Relaxed surfaces of MgSb2O6 (P42/mnm)

Miller indices refer to the conventional cell with roughly a = 4.7 Å, c = 9.2 Å. A slab's termination, or an adsorbate's site, needn't be the most stable one. Unless it was free, the lattice is the bulk crystal's, which may come from another functional.

A (110) slab (8 Mg, 48 O and 16 Sb atoms), relaxed in r2SCAN+rVV10:
72
Lattice="6.5802 0 0 0 9.2536 0 0 0 26.8006" pbc="T T F"
O 0 0 7.037
O 0 3.008 7.055
O 0 6.246 7.055
Mg 0 4.627 8.148
Sb 0 1.567 8.22
Sb 0 7.687 8.22
O 2.056 1.603 8.337
O 4.524 1.603 8.337
O 2.056 7.651 8.337
O 4.524 7.651 8.337
O 2.066 4.627 8.368
O 4.514 4.627 8.368
Mg 3.29 0 8.571
Sb 3.29 3.068 8.639
Sb 3.29 6.186 8.639
O 0 0 9.548
O 0 3.009 9.705
O 0 6.245 9.705
O 3.29 3.06 10.547
O 3.29 6.194 10.547
O 3.29 0 10.572
Mg 0 0 11.592
O 1.318 1.579 11.735
O 5.262 1.579 11.735
Sb 0 3.074 11.651
O 1.259 4.627 11.73
O 5.321 4.627 11.73
Sb 0 6.18 11.651
O 1.318 7.674 11.735
O 5.262 7.674 11.735
Sb 3.29 1.539 11.862
Mg 3.29 4.627 11.905
Sb 3.29 7.715 11.862
O 3.29 0 13.105
O 3.29 3.026 13.14
O 3.29 6.227 13.14
O 0 0 13.696
O 0 3.026 13.661
O 0 6.227 13.661
Sb 0 1.539 14.938
Mg 0 4.627 14.896
Sb 0 7.715 14.938
O 1.972 1.579 15.066
O 4.609 1.579 15.066
Sb 3.29 3.074 15.15
O 2.031 4.627 15.07
O 4.549 4.627 15.07
Sb 3.29 6.18 15.15
O 1.972 7.674 15.066
O 4.609 7.674 15.066
Mg 3.29 0 15.209
O 0 0 16.229
O 0 3.06 16.253
O 0 6.194 16.253
O 3.29 3.009 17.096
O 3.29 6.245 17.096
O 3.29 0 17.253
Mg 0 0 18.229
Sb 0 3.068 18.162
Sb 0 6.186 18.162
O 1.224 4.627 18.432
O 5.356 4.627 18.432
O 1.234 1.603 18.464
O 5.346 1.603 18.464
O 1.234 7.651 18.464
O 5.346 7.651 18.464
Sb 3.29 1.567 18.581
Sb 3.29 7.687 18.581
Mg 3.29 4.627 18.653
O 3.29 3.008 19.745
O 3.29 6.246 19.745
O 3.29 0 19.763

A (100) slab (6 Mg, 36 O and 12 Sb atoms), relaxed in r2SCAN+rVV10:
54
Lattice="4.6529 0 0 0 9.2536 0 0 0 27.798" pbc="T T F"
O 0.628 1.675 6.969
O 0.628 7.578 6.969
O 0.887 4.627 7.131
Mg 0.073 0 7.938
Sb 0.124 3.074 8.078
Sb 0.124 6.18 8.078
O 3.676 4.627 8.8
O 3.635 1.62 8.917
O 3.635 7.634 8.917
O 1.418 0 9.514
O 1.387 3.063 9.554
O 1.387 6.191 9.554
Sb 2.352 1.546 10.399
Mg 2.386 4.627 10.422
Sb 2.352 7.708 10.399
O 3.252 0 11.272
O 3.31 3.035 11.307
O 3.31 6.218 11.307
O 0.975 1.586 11.827
O 0.975 7.668 11.827
O 0.94 4.627 11.867
Mg 0.033 0 12.733
Sb 0.037 3.076 12.735
Sb 0.037 6.178 12.735
O 3.754 1.59 13.645
O 3.791 4.627 13.61
O 3.754 7.664 13.645
O 1.465 0 14.188
O 1.427 3.037 14.153
O 1.427 6.217 14.153
Sb 2.364 1.551 15.063
Mg 2.359 4.627 15.065
Sb 2.364 7.702 15.063
O 3.266 0 15.931
O 3.301 3.041 15.971
O 3.301 6.212 15.971
O 0.984 1.591 16.491
O 0.926 4.627 16.526
O 0.984 7.662 16.491
Mg 0.06 0 17.376
Sb 0.025 3.081 17.399
Sb 0.025 6.172 17.399
O 3.713 1.564 18.244
O 3.713 7.689 18.244
O 3.744 4.627 18.284
O 1.308 3.007 18.881
O 1.308 6.246 18.881
O 1.35 0 18.999
Sb 2.451 1.553 19.72
Sb 2.451 7.7 19.72
Mg 2.4 4.627 19.86
O 3.213 0 20.667
O 2.954 2.951 20.829
O 2.954 6.302 20.829

A (201) slab (10 Mg, 60 O and 20 Sb atoms), relaxed in r2SCAN+rVV10:
90
Lattice="4.6529 0 0 0 19.0832 0 0 0 27.7443" pbc="T T F"
O 0.568 0.717 7.119
O 0.89 3.606 7.926
Mg 4.544 18.054 7.894
O 3.481 16.404 7.988
Sb 0.115 1.9 8.486
O 0.64 6.485 8.476
O 3.567 0.358 8.99
Sb 0.133 4.882 9.247
O 0.655 9.678 9.238
O 1.375 17.689 9.181
O 3.663 3.224 9.547
Sb 2.533 15.998 9.551
Mg 0.088 7.857 9.828
O 1.34 1.554 9.947
O 3.305 14.275 9.909
O 0.91 12.496 10.047
O 3.641 6.061 10.402
Sb 2.304 18.967 10.392
Sb 0.149 10.774 10.644
O 1.388 4.525 10.687
O 0.968 15.5 10.66
O 3.279 17.284 10.821
O 3.659 9.161 11.129
Mg 2.386 2.831 11.165
Sb 0.036 13.793 11.219
O 1.433 7.464 11.364
O 3.29 1.087 11.629
O 3.742 12.07 11.734
O 0.957 18.619 11.755
Sb 2.37 5.776 11.878
O 1.411 10.412 12.071
Mg 0.061 16.81 12.129
O 3.333 4.125 12.417
O 3.786 15.026 12.529
O 0.942 2.466 12.579
Sb 2.384 8.764 12.567
O 1.427 13.518 12.668
Sb 0.021 0.751 13.002
O 3.286 7.059 13.069
Mg 2.385 11.753 13.231
O 1.001 5.398 13.277
O 3.762 18.135 13.436
O 1.488 16.44 13.471
Sb 0.056 3.754 13.826
O 3.335 10.006 13.779
Sb 2.382 14.712 13.918
O 1.009 8.459 13.965
O 1.436 0.331 14.309
O 3.814 2.025 14.274
Mg 0.059 6.712 14.514
O 3.328 13.068 14.467
O 0.96 11.406 14.675
Sb 2.348 17.715 14.742
O 3.754 4.948 15.076
O 1.46 3.439 15.215
Sb 0.057 9.702 15.178
O 3.268 15.999 15.166
O 1.007 14.34 15.328
Mg 2.387 1.655 15.615
O 3.738 8.053 15.673
Sb 0.044 12.69 15.866
O 1.415 6.395 16.01
O 3.284 18.929 15.989
O 0.964 17.378 16.116
O 3.759 11.001 16.38
Sb 2.362 4.673 16.526
O 1.332 9.304 16.615
Mg 0.059 15.634 16.579
O 0.953 1.181 16.923
O 3.294 2.966 17.084
Sb 2.475 7.691 17.101
O 3.715 13.94 17.057
O 1.314 12.404 17.343
Sb 4.63 18.582 17.352
O 3.236 5.969 17.697
O 0.978 4.19 17.835
O 3.666 16.911 17.798
Mg 2.414 10.609 17.916
Sb 0.206 2.468 18.194
O 1.337 15.241 18.197
O 2.981 8.787 18.506
Sb 2.46 13.583 18.497
O 3.702 0.776 18.564
O 1.24 18.107 18.755
O 2.967 11.98 19.268
Sb 2.441 16.565 19.258
Mg 2.218 0.411 19.85
O 1.155 2.061 19.756
O 3.216 14.859 19.819
O 2.895 17.749 20.625

A (101) slab (6 Mg, 36 O and 12 Sb atoms), relaxed in r2SCAN+rVV10:
54
Lattice="4.6529 0 0 0 10.3576 0 0 0 27.012" pbc="T T F"
O 0.565 10.093 7.093
O 3.493 6.586 7.261
Mg 4.552 8.226 7.504
O 0.888 2.401 8.451
Sb 0.121 0.613 8.679
O 3.285 4.126 8.726
Sb 2.53 5.891 8.71
O 1.388 7.611 8.683
O 3.593 9.338 8.87
O 0.956 5.184 9.698
Sb 0.03 3.413 9.908
O 3.73 1.631 10.039
O 1.365 10.334 10.016
Sb 2.314 8.615 10.14
O 3.273 6.871 10.227
O 1.427 2.838 11.26
Mg 0.058 6.154 11.416
O 0.946 8 11.389
Mg 2.366 1.014 11.452
O 3.786 4.324 11.455
O 3.27 9.539 11.61
O 1.495 5.515 12.644
O 0.927 0.358 12.773
Sb 2.378 3.732 12.751
Sb 0.021 8.937 12.86
O 3.305 2.003 12.971
O 3.77 7.177 12.963
O 0.979 3.082 14.041
O 1.443 8.266 14.049
O 3.254 4.727 14.239
Sb 2.347 6.506 14.152
Sb 0.051 1.354 14.261
O 3.821 9.928 14.368
O 0.944 5.904 15.402
O 1.46 0.762 15.557
Mg 0.04 4.071 15.56
O 3.273 7.443 15.623
Mg 2.385 9.289 15.596
O 3.754 2.248 15.752
O 0.947 8.572 16.785
Sb 4.64 6.828 16.872
O 1.404 3.454 16.973
O 3.692 5.109 16.996
Sb 2.356 1.672 17.104
O 3.282 10.259 17.314
O 1.267 6.104 18.142
O 0.959 0.96 18.286
Sb 2.448 4.472 18.333
O 3.714 7.832 18.329
Sb 0.204 9.552 18.302
O 3.215 2.685 18.561
Mg 2.225 7.217 19.508
O 1.167 8.857 19.751
O 2.891 5.35 19.919
